Relaxed crystal structures

LiRhF6 (R-3), relaxed in PBE:
{"group": "R-3", "cell": {"a": 5.268, "c": 13.627}, "sites": [["Li", "3a", 0, 0, 0], ["Rh", "3b", 0, 0, 0.5], ["F", "18f", 0.0167, 0.4066, 0.2465]]}

LiV2F6 (P42/mnm), relaxed in PBE:
{"group": "P4_2/mnm", "cell": {"a": 4.722, "c": 9.36}, "sites": [["Li", "2a", 0, 0, 0], ["V", "4e", 0, 0, 0.332], ["F", "4f", 0.3074, 0.3074, 0], ["F", "8j", 0.3001, 0.3001, 0.3305]]}

LiMn2F6 (P21/c), relaxed in PBE:
{"group": "P2_1/c", "cell": {"a": 4.744, "b": 4.744, "c": 10.524, "beta": 114.43}, "sites": [["Li", "2a", 0, 0, 0], ["Mn", "4e", 0.3279, 0.0012, 0.3337], ["F", "4e", 0.0359, 0.7037, 0.3337], ["F", "4e", 0.2985, 0.1961, 0.4943], ["F", "4e", 0.3856, 0.7053, 0.6803]]}

Li2Mn5F12 (C2/m), relaxed in PBE:
{"group": "I2/m", "cell": {"a": 5.52, "b": 9.535, "c": 9.649, "beta": 89.24}, "sites": [["Mn", "2a", 0, 0, 0], ["Mn", "8j", 0.0034, 0.333, 0.2526], ["Li", "4i", -0.0082, 0, 0.3354], ["F", "4i", 0.3122, 0, 0.1313], ["F", "8j", 0.8425, 0.1576, 0.1371], ["F", "4i", 0.6542, 0, 0.3534], ["F", "8j", 0.1623, 0.1669, 0.3592]]}

LiMn2F5 (P-1), relaxed in PBE:
{"group": "P-1", "cell": {"a": 5.684, "b": 5.234, "c": 7.38, "alpha": 68.8, "beta": 100.83, "gamma": 88.91}, "sites": [["Mn", "1a", 0, 0, 0], ["Mn", "1e", 0.5, 0.5, 0], ["Mn", "2i", 0.9306, 0.308, 0.3833], ["Li", "2i", 0.4655, 0.8263, 0.3439], ["F", "2i", 0.1573, 0.3754, 0.9002], ["F", "2i", 0.3347, 0.7744, 0.101], ["F", "2i", 0.909, 1.0028, 0.6867], ["F", "2i", 0.5891, 0.1829, 0.2937], ["F", "2i", 0.7499, 0.5746, 0.489]]}

Li2Fe5F12 (C2/m), relaxed in PBE:
{"group": "I2/m", "cell": {"a": 4.995, "b": 9.219, "c": 10.015, "beta": 102.48}, "sites": [["Fe", "2a", 0, 0, 0], ["Fe", "8j", -0.0486, 0.3196, 0.2478], ["Li", "4i", 1.1531, 0, 0.4182], ["F", "4i", 0.3333, 0, 0.1461], ["F", "8j", 0.8039, 0.1523, 0.1182], ["F", "4i", 0.7452, 0, 0.3785], ["F", "8j", 0.2293, 0.1779, 0.3599]]}

Li2Co5F12 (P-1), relaxed in PBE:
{"group": "P-1", "cell": {"a": 5.664, "b": 5.981, "c": 7.044, "alpha": 90.35, "beta": 102.08, "gamma": 71.55}, "sites": [["Co", "1a", 0, 0, 0], ["Co", "2i", 0.0242, 0.7548, 0.4849], ["Co", "2i", 0.3419, 0.4007, 0.8443], ["Li", "2i", 0.3987, 0.1662, 0.2971], ["F", "2i", 0.0744, 0.2241, 0.8121], ["F", "2i", 0.4139, 0.4075, 0.136], ["F", "2i", 0.7432, 0.5875, 0.463], ["F", "2i", 0.0462, 0.7313, 0.7899], ["F", "2i", 0.367, 0.9077, 0.1397], ["F", "2i", 0.7291, 0.0619, 0.477]]}

LiFe2F6 (P42/mnm), relaxed in PBE:
{"group": "P4_2/mnm", "cell": {"a": 4.736, "c": 9.213}, "sites": [["Li", "2a", 0, 0, 0], ["Fe", "4e", 0, 0, 0.3375], ["F", "4f", 0.2959, 0.2959, 0], ["F", "8j", 0.2957, 0.2957, 0.3289]]}
